Relaxed structures from a DFT study of the Σ79 (11 1 6)[11-2] symmetric tilt grain boundary in bcc W

They can include metastable forms and reference structures, such as a clean host or a free molecule. Learned potentials proposed many of the starting structures, and made any amorphous part.

One form of the boundary (W100), relaxed in r2SCAN:
100
Lattice="7.7624 0 0 1.2937 8.131 0 0 0 25.901" pbc="T T T"
W 5.397 3.489 0.123
W 6.683 6.359 0.367
W 6.685 1.121 0.617
W 7.975 3.997 0.854
W 1.513 6.871 1.089
W 1.517 1.634 1.33
W 2.829 4.506 1.612
W 4.12 7.377 1.85
W 4.127 2.163 2.154
W 5.386 5.033 2.441
W 6.678 7.923 2.658
W 6.661 2.676 2.901
W 7.974 5.526 3.1
W 0.225 0.287 3.29
W 1.569 3.214 3.555
W 2.813 6 3.855
W 2.798 0.735 4.011
W 4.093 3.71 4.639
W 5.417 6.62 4.823
W 5.426 1.366 5.063
W 6.751 4.287 5.191
W 8.133 7.083 5.239
W 0.389 1.953 5.407
W 1.807 4.245 6.208
W 2.902 6.702 6.34
W 2.658 1.15 6.457
W 7.544 0.488 7.285
W 7.599 5.768 7.344
W 6.248 2.942 7.475
W 4.903 0.043 7.68
W 4.909 5.344 7.829
W 3.703 2.593 8.258
W 3.674 7.754 8.645
W 2.384 4.916 8.751
W 1.084 2.032 8.992
W 8.825 7.187 9.375
W 7.518 4.316 9.523
W 6.229 1.456 9.785
W 6.222 6.695 10.024
W 4.944 3.838 10.265
W 3.667 0.958 10.536
W 3.659 6.182 10.804
W 2.362 3.315 11.032
W 1.072 0.45 11.318
W 1.07 5.671 11.565
W 7.535 2.799 11.79
W 7.526 8.049 12.045
W 6.233 5.158 12.291
W 4.944 2.288 12.551
W 4.947 7.528 12.818
W 3.659 4.642 13.074
W 2.373 1.772 13.317
W 2.371 7.01 13.567
W 1.082 4.134 13.805
W 7.543 1.26 14.039
W 7.539 6.497 14.28
W 6.227 3.625 14.563
W 4.936 0.754 14.801
W 4.93 5.968 15.105
W 3.67 3.098 15.391
W 2.378 0.208 15.609
W 2.395 5.455 15.851
W 1.082 2.605 16.05
W 8.831 7.844 16.24
W 7.487 4.917 16.505
W 6.244 2.131 16.805
W 6.259 7.396 16.962
W 4.963 4.421 17.589
W 3.639 1.511 17.774
W 3.631 6.765 18.013
W 2.305 3.844 18.142
W 0.923 1.048 18.19
W 8.667 6.178 18.358
W 7.25 3.886 19.158
W 6.154 1.429 19.291
W 6.398 6.981 19.408
W 1.512 7.643 20.235
W 1.457 2.363 20.294
W 2.808 5.189 20.425
W 4.153 8.088 20.631
W 4.147 2.787 20.78
W 5.353 5.538 21.209
W 5.382 0.377 21.595
W 6.673 3.215 21.701
W 7.972 6.099 21.943
W 0.232 0.944 22.325
W 1.538 3.815 22.473
W 2.827 6.675 22.736
W 2.834 1.436 22.975
W 4.112 4.293 23.216
W 5.389 7.173 23.487
W 5.397 1.949 23.755
W 6.694 4.816 23.982
W 7.984 7.681 24.269
W 7.987 2.46 24.515
W 1.522 5.332 24.74
W 1.53 0.082 24.995
W 2.823 2.973 25.241
W 4.112 5.843 25.502
W 4.109 0.603 25.769

One form of the boundary (W100), relaxed in r2SCAN:
100
Lattice="7.7624 0 0 1.2937 8.131 0 0 0 25.9483" pbc="T T T"
W 2.169 7.961 0.129
W 2.166 2.709 0.37
W 3.459 5.592 0.631
W 3.456 0.338 0.852
W 4.763 3.234 1.108
W 6.047 6.127 1.376
W 6.055 0.859 1.633
W 7.359 3.742 1.874
W 8.656 6.639 2.142
W 0.863 1.371 2.399
W 2.158 4.248 2.678
W 3.441 7.109 2.901
W 3.446 1.842 3.058
W 4.766 4.771 3.363
W 6.058 7.713 3.638
W 6.108 2.491 3.912
W 7.373 5.358 4.062
W 7.353 0.089 4.475
W 0.871 2.823 4.783
W 2.152 0.415 5.132
W 2.13 5.648 5.1
W 3.578 3.145 5.221
W 4.805 6.27 5.568
W 7.112 7.218 6.321
W 6.909 4.437 6.376
W 5.78 1.827 6.451
W 3.094 1.395 7.333
W 4.285 4.31 7.294
W 2.919 6.738 7.535
W 1.697 3.763 7.716
W 0.345 0.907 7.892
W 8.225 6.077 8.367
W 6.884 3.225 8.643
W 5.598 0.377 8.835
W 5.619 5.69 9.022
W 4.297 2.719 9.361
W 4.281 8 9.542
W 3.001 5.126 9.842
W 1.697 2.231 10.044
W 1.71 7.501 10.326
W 8.192 4.588 10.589
W 6.886 1.707 10.829
W 6.888 6.962 11.073
W 5.591 4.091 11.341
W 4.291 1.201 11.598
W 4.295 6.451 11.824
W 2.999 3.564 12.078
W 1.704 0.683 12.329
W 1.709 5.939 12.593
W 8.182 3.05 12.851
W 6.887 0.17 13.103
W 6.89 5.422 13.344
W 5.597 2.539 13.605
W 5.6 7.793 13.826
W 4.293 4.896 14.082
W 3.009 2.004 14.35
W 3.002 7.272 14.607
W 1.697 4.389 14.848
W 0.4 1.492 15.116
W 8.193 6.76 15.373
W 6.898 3.883 15.652
W 5.616 1.022 15.875
W 5.611 6.289 16.032
W 4.29 3.36 16.337
W 2.998 0.418 16.612
W 2.948 5.64 16.886
W 1.683 2.773 17.036
W 1.703 8.042 17.449
W 8.185 5.308 17.757
W 6.926 2.483 18.075
W 6.904 7.716 18.107
W 5.478 4.986 18.195
W 4.251 1.861 18.542
W 1.944 0.913 19.295
W 2.147 3.694 19.35
W 3.276 6.304 19.425
W 4.771 3.821 20.268
W 5.962 6.736 20.307
W 6.137 1.393 20.51
W 7.359 4.368 20.69
W 8.711 7.224 20.866
W 0.831 2.054 21.341
W 2.172 4.906 21.617
W 3.458 7.754 21.809
W 3.437 2.441 21.996
W 4.759 5.412 22.335
W 4.775 0.131 22.516
W 6.056 3.005 22.816
W 7.359 5.9 23.018
W 7.346 0.63 23.3
W 0.864 3.543 23.564
W 2.17 6.424 23.803
W 2.168 1.169 24.047
W 3.465 4.04 24.315
W 4.765 6.93 24.572
W 4.761 1.68 24.798
W 6.058 4.567 25.052
W 7.352 7.448 25.303
W 7.347 2.192 25.567
W 0.874 5.081 25.825

One form of the boundary (W102), relaxed in r2SCAN:
102
Lattice="7.7624 0 0 1.2937 8.131 0 0 0 26.4633" pbc="T T T"
W 8.395 4.599 0.136
W 1.928 7.5 0.377
W 1.929 2.248 0.66
W 3.213 5.127 0.897
W 4.508 8.017 1.146
W 4.514 2.75 1.395
W 5.798 5.642 1.617
W 5.805 0.405 1.88
W 7.105 3.245 2.179
W 8.41 6.121 2.348
W 0.659 0.934 2.694
W 1.906 3.804 2.979
W 3.213 6.701 3.153
W 3.227 1.45 3.445
W 4.511 4.284 3.589
W 5.83 7.236 3.836
W 5.833 1.858 4.286
W 7.096 4.744 4.358
W 8.415 7.539 4.447
W 0.645 2.545 5.155
W 2.041 0.239 5.574
W 3.405 3.066 5.635
W 4.637 5.909 5.615
W 1.945 5.529 5.911
W 7.178 0.187 6.743
W 5.893 2.563 6.948
W 7.211 5.376 6.85
W 5.857 7.682 7.285
W 4.507 4.68 7.749
W 3.225 1.818 7.857
W 3.24 7.09 8.05
W 1.904 4.199 8.267
W 0.668 1.407 8.578
W 8.45 6.611 8.845
W 7.133 3.745 9.084
W 5.823 0.87 9.332
W 5.841 6.13 9.601
W 4.532 3.198 9.875
W 3.245 0.322 10.091
W 3.233 5.583 10.353
W 1.942 2.699 10.6
W 1.951 7.949 10.841
W 8.417 5.068 11.101
W 7.123 2.182 11.35
W 7.129 7.437 11.606
W 5.838 4.554 11.873
W 4.54 1.664 12.119
W 4.539 6.917 12.357
W 3.244 4.042 12.608
W 1.95 1.15 12.856
W 1.945 6.402 13.129
W 0.662 3.532 13.367
W 7.128 0.631 13.609
W 7.127 5.883 13.891
W 5.844 3.004 14.129
W 4.548 0.114 14.378
W 4.542 5.381 14.626
W 3.258 2.489 14.849
W 3.251 7.726 15.111
W 1.951 4.886 15.411
W 0.646 2.01 15.58
W 8.397 7.197 15.926
W 7.151 4.327 16.211
W 5.843 1.43 16.384
W 5.829 6.681 16.676
W 4.545 3.847 16.82
W 3.226 0.895 17.068
W 3.223 6.273 17.518
W 1.96 3.387 17.59
W 0.641 0.592 17.679
W 8.411 5.586 18.387
W 4.419 2.222 18.846
W 7.015 7.892 18.805
W 5.651 5.065 18.867
W 7.111 2.602 19.143
W 1.878 7.944 19.975
W 1.846 2.755 20.082
W 3.163 5.568 20.18
W 3.199 0.449 20.516
W 4.549 3.451 20.981
W 5.831 6.313 21.089
W 5.816 1.041 21.282
W 7.152 3.932 21.499
W 8.388 6.724 21.81
W 0.607 1.52 22.076
W 1.923 4.386 22.316
W 3.233 7.261 22.563
W 3.215 2.001 22.833
W 4.524 4.933 23.107
W 5.811 7.809 23.323
W 5.823 2.548 23.584
W 7.114 5.432 23.831
W 7.105 0.182 24.073
W 0.639 3.063 24.332
W 1.933 5.949 24.581
W 1.928 0.694 24.837
W 3.218 3.577 25.104
W 4.516 6.467 25.351
W 4.517 1.214 25.588
W 5.812 4.089 25.84
W 7.106 6.981 26.088
W 7.111 1.729 26.361

One form of the boundary (W100), relaxed in r2SCAN:
100
Lattice="7.7624 0 0 1.2937 8.131 0 0 0 25.9631" pbc="T T T"
W 5.168 7.456 0.128
W 5.162 2.217 0.396
W 6.452 5.09 0.653
W 7.747 7.972 0.908
W 7.755 2.732 1.155
W 1.295 5.603 1.398
W 1.301 0.361 1.642
W 2.591 3.254 1.901
W 3.881 6.117 2.161
W 3.873 0.879 2.411
W 5.166 3.762 2.68
W 6.448 6.635 2.923
W 6.446 1.397 3.152
W 7.746 4.269 3.415
W 1.281 7.138 3.617
W 1.299 1.941 3.879
W 2.598 4.801 4.198
W 3.895 7.665 4.402
W 3.91 2.456 4.7
W 5.138 5.301 5.045
W 5.126 0.034 5.224
W 6.435 2.92 5.437
W 7.725 5.782 5.635
W 7.747 0.514 5.732
W 1.358 3.528 6.171
W 2.665 1.147 6.547
W 2.668 6.417 6.486
W 3.883 4.041 7.159
W 5.195 1.494 7.621
W 7.935 1.888 7.79
W 6.633 4.363 7.772
W 8.009 7.179 7.767
W 5.214 6.683 8.149
W 2.577 0.752 9.003
W 2.618 6.029 9.061
W 1.461 3.336 9.404
W 7.77 0.316 9.776
W 7.765 5.604 9.89
W 6.436 2.766 10.096
W 6.445 7.996 10.313
W 5.165 5.087 10.494
W 3.909 2.23 10.819
W 3.896 7.427 11.13
W 2.616 4.581 11.379
W 1.3 1.721 11.661
W 1.29 6.928 11.912
W 7.755 4.062 12.112
W 6.46 1.194 12.371
W 6.46 6.426 12.602
W 5.172 3.558 12.857
W 3.888 0.675 13.11
W 3.894 5.914 13.378
W 2.604 3.041 13.634
W 1.309 0.159 13.889
W 1.301 5.399 14.137
W 7.761 2.528 14.38
W 7.755 7.77 14.623
W 6.465 4.877 14.882
W 5.176 2.014 15.142
W 5.183 7.252 15.392
W 3.89 4.369 15.662
W 2.608 1.496 15.904
W 2.61 6.734 16.134
W 1.31 3.862 16.397
W 7.775 0.993 16.599
W 7.757 6.19 16.86
W 6.458 3.33 17.18
W 5.161 0.466 17.383
W 5.146 5.675 17.682
W 3.918 2.83 18.027
W 3.93 8.097 18.206
W 2.621 5.211 18.419
W 1.331 2.349 18.617
W 1.309 7.617 18.714
W 7.698 4.603 19.152
W 6.388 1.714 19.468
W 6.391 6.984 19.528
W 5.173 4.09 20.141
W 3.861 6.637 20.602
W 1.047 0.952 20.749
W 2.423 3.768 20.753
W 1.122 6.243 20.772
W 3.843 1.448 21.131
W 6.438 2.101 22.042
W 6.479 7.379 21.984
W 7.595 4.795 22.386
W 1.286 7.815 22.758
W 1.291 2.527 22.872
W 2.62 5.365 23.077
W 2.611 0.135 23.294
W 3.892 3.044 23.476
W 5.147 5.901 23.8
W 5.16 0.704 24.112
W 6.441 3.55 24.36
W 7.756 6.41 24.642
W 7.766 1.203 24.894
W 1.302 4.069 25.093
W 2.596 6.937 25.353
W 2.597 1.705 25.583
W 3.884 4.573 25.839

One form of the boundary (W196), relaxed in r2SCAN:
196
Lattice="15.5248 0 0 1.2937 8.131 0 0 0 25.4087" pbc="T T T"
W 6.658 6.374 0.127
W 14.468 6.366 0.069
W 14.459 1.112 0.332
W 6.658 1.129 0.36
W 7.972 4.004 0.568
W 15.743 3.991 0.599
W 9.279 6.879 0.793
W 1.511 6.883 0.854
W 9.294 1.637 1.013
W 1.52 1.629 1.159
W 10.612 4.509 1.28
W 2.81 4.502 1.4
W 11.908 7.373 1.517
W 4.1 7.415 1.701
W 11.909 2.163 1.832
W 4.076 2.156 1.987
W 13.175 5.03 2.126
W 5.357 5.047 2.198
W 6.633 7.938 2.434
W 14.465 7.916 2.365
W 14.444 2.645 2.637
W 6.653 2.684 2.6
W 7.985 5.525 2.765
W 15.738 5.535 2.831
W 7.995 0.298 2.962
W 0.255 0.334 3.116
W 9.356 3.228 3.203
W 1.501 3.128 3.435
W 10.609 6 3.501
W 10.563 0.719 3.646
W 2.771 5.985 3.601
W 2.794 0.846 4.209
W 11.878 3.714 4.29
W 4.106 3.744 4.401
W 13.192 6.623 4.492
W 5.426 6.617 4.615
W 5.446 1.392 4.753
W 13.214 1.397 4.774
W 14.569 4.204 4.829
W 6.796 4.287 4.832
W 8.172 7.048 4.86
W 8.205 1.973 5.048
W 15.882 7.214 5
W 0.543 1.355 5.843
W 9.594 4.203 5.826
W 1.587 3.828 5.951
W 10.656 6.656 5.977
W 10.483 1.101 6.065
W 2.639 6.41 6.078
W 7.559 0.467 6.859
W 7.62 5.756 6.932
W 15.285 5.755 6.926
W 6.226 2.925 7.014
W 14.115 2.879 7.006
W 4.9 0.035 7.113
W 12.747 0.082 7.2
W 4.903 5.296 7.35
W 12.668 5.335 7.413
W 3.591 2.456 7.475
W 11.496 2.588 7.816
W 3.657 7.83 7.945
W 11.474 7.743 8.219
W 2.372 4.873 8.295
W 10.163 4.901 8.336
W 1.067 2.034 8.431
W 8.875 2.03 8.519
W 16.594 7.274 8.703
W 8.838 7.172 8.914
W 7.523 4.294 9.057
W 15.297 4.329 9.07
W 6.186 1.445 9.262
W 14.022 1.45 9.278
W 6.195 6.692 9.482
W 14.022 6.704 9.553
W 4.91 3.815 9.705
W 12.735 3.833 9.808
W 3.628 0.953 9.942
W 11.459 0.955 10.083
W 3.638 6.199 10.229
W 11.458 6.18 10.351
W 2.353 3.303 10.49
W 10.147 3.304 10.571
W 1.06 0.434 10.751
W 8.846 0.444 10.836
W 1.071 5.697 11.047
W 8.836 5.662 11.071
W 7.528 2.785 11.269
W 15.303 2.798 11.306
W 7.509 8.047 11.509
W 15.306 8.045 11.558
W 6.205 5.157 11.742
W 14.021 5.165 11.835
W 4.916 2.282 11.99
W 12.737 2.278 12.093
W 4.924 7.529 12.251
W 12.739 7.525 12.368
W 3.635 4.645 12.53
W 11.453 4.637 12.597
W 2.35 1.765 12.773
W 10.161 1.757 12.831
W 2.359 7.019 13.036
W 10.161 7.002 13.065
W 1.075 4.14 13.303
W 8.846 4.127 13.272
W 7.539 1.252 13.497
W 15.307 1.248 13.559
W 7.524 6.494 13.717
W 15.299 6.502 13.864
W 6.206 3.622 13.985
W 14.009 3.629 14.104
W 4.91 0.757 14.221
W 12.719 0.716 14.405
W 4.91 5.968 14.537
W 12.743 5.975 14.692
W 3.644 3.101 14.831
W 11.462 3.084 14.902
W 2.353 0.215 15.069
W 10.185 0.193 15.138
W 10.165 5.447 15.304
W 2.374 5.486 15.341
W 1.081 2.596 15.535
W 8.834 2.606 15.47
W 8.823 7.833 15.667
W 16.564 7.797 15.82
W 7.463 4.903 15.907
W 15.317 5.003 16.139
W 6.21 2.131 16.205
W 14.047 2.146 16.306
W 6.256 7.412 16.35
W 14.024 7.285 16.913
W 4.94 4.417 16.994
W 12.713 4.386 17.106
W 3.627 1.508 17.196
W 11.392 1.514 17.319
W 10.023 3.844 17.536
W 2.249 3.927 17.534
W 3.605 6.734 17.479
W 11.372 6.739 17.457
W 8.647 1.083 17.564
W 0.937 0.917 17.705
W 8.614 6.158 17.753
W 7.225 3.928 18.53
W 16.276 6.776 18.548
W 6.162 1.475 18.682
W 15.231 4.303 18.655
W 14.179 1.721 18.783
W 6.336 7.03 18.769
W 1.534 2.376 19.631
W 9.199 2.375 19.637
W 9.26 7.664 19.563
W 10.592 5.206 19.718
W 2.703 5.252 19.711
W 11.919 8.096 19.817
W 4.071 8.049 19.904
W 4.15 2.796 20.117
W 11.915 2.835 20.055
W 13.228 5.675 20.18
W 5.323 5.543 20.521
W 13.162 0.301 20.649
W 5.345 0.388 20.923
W 6.655 3.23 21.04
W 14.447 3.258 20.999
W 15.751 6.097 21.135
W 7.944 6.101 21.223
W 0.225 0.857 21.407
W 7.98 0.959 21.619
W 1.521 3.802 21.774
W 9.296 3.837 21.761
W 2.796 6.681 21.983
W 10.632 6.686 21.967
W 10.624 1.438 22.187
W 2.796 1.427 22.258
W 11.909 4.316 22.409
W 4.083 4.298 22.512
W 13.19 7.178 22.647
W 5.359 7.176 22.788
W 13.18 1.932 22.934
W 5.361 1.951 23.056
W 14.465 4.828 23.194
W 6.672 4.827 23.276
W 7.973 7.687 23.54
W 15.758 7.697 23.455
W 15.748 2.434 23.751
W 7.983 2.469 23.775
W 1.515 5.333 24.01
W 9.291 5.346 23.973
W 9.309 0.084 24.213
W 1.512 0.086 24.262
W 10.614 2.974 24.446
W 2.798 2.966 24.54
W 11.903 5.849 24.694
W 4.082 5.853 24.798
W 11.895 0.602 24.956
W 4.08 0.606 25.073
W 13.183 3.486 25.234
W 5.366 3.494 25.301

The cleaved cell (W102), relaxed in r2SCAN:
102
Lattice="7.7624 0 0 1.2937 8.131 0 0 0 39.4633" pbc="T T F"
W 7.076 0.007 7.025
W 7.006 5.289 7.24
W 5.855 2.304 7.459
W 5.88 7.58 7.644
W 4.602 4.733 7.884
W 3.307 1.844 8.137
W 3.295 7.116 8.343
W 2.003 4.21 8.622
W 0.676 1.35 8.792
W 8.442 6.591 9.053
W 7.155 3.713 9.32
W 5.845 0.832 9.613
W 5.835 6.093 9.869
W 4.559 3.206 10.101
W 3.251 0.325 10.329
W 3.242 5.573 10.577
W 1.961 2.706 10.829
W 1.962 7.95 11.09
W 8.426 5.065 11.37
W 7.146 2.18 11.605
W 7.143 7.422 11.868
W 5.85 4.543 12.12
W 4.553 1.656 12.366
W 4.552 6.907 12.611
W 3.263 4.031 12.853
W 1.969 1.138 13.105
W 1.966 6.39 13.377
W 0.681 3.521 13.613
W 7.141 0.623 13.864
W 7.142 5.877 14.147
W 5.86 2.999 14.378
W 4.566 0.111 14.627
W 4.561 5.38 14.875
W 3.277 2.489 15.094
W 3.269 7.728 15.358
W 1.97 4.885 15.658
W 0.662 2.01 15.825
W 8.415 7.196 16.177
W 7.169 4.325 16.463
W 5.86 1.428 16.64
W 5.843 6.678 16.927
W 4.561 3.845 17.064
W 3.243 0.893 17.312
W 1.972 3.39 17.84
W 3.235 6.276 17.767
W 0.658 0.603 17.928
W 8.423 5.59 18.644
W 4.412 2.235 19.095
W 5.648 5.071 19.117
W 7.015 7.899 19.057
W 7.108 2.614 19.396
W 1.87 7.967 20.228
W 1.845 2.783 20.334
W 3.157 5.601 20.437
W 3.191 0.473 20.763
W 4.546 3.478 21.225
W 5.828 6.338 21.333
W 5.816 1.065 21.528
W 7.149 3.957 21.748
W 8.383 6.749 22.063
W 0.604 1.548 22.325
W 1.922 4.412 22.564
W 3.235 7.286 22.812
W 3.219 2.028 23.081
W 4.525 4.96 23.356
W 5.811 7.835 23.572
W 5.823 2.579 23.832
W 7.112 5.466 24.081
W 7.108 0.214 24.322
W 0.642 3.096 24.58
W 1.934 5.978 24.832
W 1.928 0.721 25.082
W 3.219 3.606 25.341
W 4.52 6.494 25.6
W 4.525 1.239 25.841
W 5.819 4.12 26.094
W 7.109 7.003 26.347
W 7.105 1.755 26.604
W 8.391 4.635 26.847
W 1.921 7.517 27.092
W 1.929 2.27 27.349
W 3.223 5.154 27.599
W 4.52 8.044 27.855
W 4.507 2.794 28.094
W 5.806 5.684 28.374
W 5.805 0.435 28.631
W 7.086 3.305 28.885
W 8.388 6.189 29.132
W 0.642 0.939 29.36
W 1.916 3.827 29.593
W 3.223 6.699 29.848
W 3.238 1.448 30.144
W 4.525 4.326 30.413
W 5.814 7.214 30.668
W 5.851 1.946 30.835
W 7.143 4.85 31.119
W 8.447 7.707 31.325
W 0.681 2.472 31.577
W 1.963 5.313 31.819
W 1.937 0.042 32.003
W 3.089 3.023 32.223
W 4.454 5.879 32.438

The cleaved cell (W102, net moment 0.4 μB), relaxed in r2SCAN:
102
Lattice="7.7624 0 0 1.2937 8.131 0 0 0 39.4633" pbc="T T F"
W 5.792 3.96 6.805
W 4.544 6.23 7.261
W 3.286 3.409 7.455
W 1.976 0.504 7.693
W 2.023 5.701 7.875
W 0.734 2.863 8.077
W 8.509 8.114 8.395
W 7.144 5.255 8.538
W 5.872 2.386 8.8
W 5.873 7.638 9.072
W 4.551 4.76 9.364
W 3.28 1.859 9.584
W 3.273 7.117 9.853
W 1.959 4.231 10.089
W 0.668 1.354 10.337
W 8.448 6.607 10.583
W 7.137 3.725 10.832
W 5.851 0.843 11.107
W 5.864 6.099 11.346
W 4.565 3.2 11.616
W 3.265 0.321 11.861
W 3.269 5.569 12.117
W 1.971 2.688 12.355
W 1.976 7.934 12.609
W 8.444 5.057 12.865
W 7.156 2.169 13.113
W 7.154 7.422 13.364
W 5.867 4.541 13.625
W 4.568 1.661 13.877
W 4.571 6.907 14.115
W 3.271 4.033 14.37
W 1.978 1.142 14.623
W 1.967 6.395 14.886
W 0.69 3.522 15.126
W 7.152 0.624 15.371
W 7.154 5.875 15.656
W 5.869 2.995 15.889
W 4.579 0.104 16.138
W 4.567 5.373 16.384
W 3.284 2.482 16.606
W 3.278 7.719 16.872
W 1.979 4.878 17.172
W 0.671 2.005 17.341
W 8.424 7.191 17.691
W 7.175 4.32 17.971
W 5.868 1.421 18.149
W 5.852 6.675 18.439
W 4.573 3.84 18.58
W 3.252 0.89 18.825
W 1.982 3.388 19.35
W 3.246 6.273 19.281
W 0.668 0.592 19.444
W 8.428 5.588 20.143
W 4.421 2.223 20.61
W 5.658 5.071 20.629
W 7.027 7.892 20.561
W 7.109 2.611 20.892
W 1.883 7.948 21.741
W 1.848 2.763 21.839
W 3.165 5.572 21.943
W 3.203 0.452 22.272
W 4.553 3.455 22.744
W 5.836 6.316 22.856
W 5.825 1.047 23.046
W 7.163 3.935 23.253
W 8.395 6.733 23.579
W 0.614 1.53 23.836
W 1.931 4.394 24.084
W 3.242 7.271 24.328
W 3.222 2.011 24.598
W 4.535 4.943 24.869
W 5.818 7.816 25.084
W 5.832 2.554 25.347
W 7.123 5.441 25.591
W 7.118 0.186 25.84
W 0.648 3.074 26.1
W 1.944 5.951 26.346
W 1.935 0.696 26.595
W 3.227 3.583 26.86
W 4.521 6.472 27.114
W 4.526 1.218 27.347
W 5.815 4.103 27.6
W 7.113 6.981 27.84
W 7.117 1.75 28.118
W 8.399 4.622 28.359
W 1.921 7.508 28.628
W 1.941 2.259 28.878
W 3.214 5.136 29.126
W 4.508 8.013 29.376
W 4.528 2.769 29.608
W 5.828 5.643 29.879
W 5.808 0.412 30.099
W 7.123 3.289 30.389
W 8.419 6.169 30.665
W 0.633 0.907 30.927
W 2.002 3.764 31.067
W 3.283 6.645 31.386
W 3.279 1.348 31.586
W 4.519 4.29 31.774
W 5.834 7.186 32.014
W 5.797 1.882 32.198
W 8.343 7.74 32.658
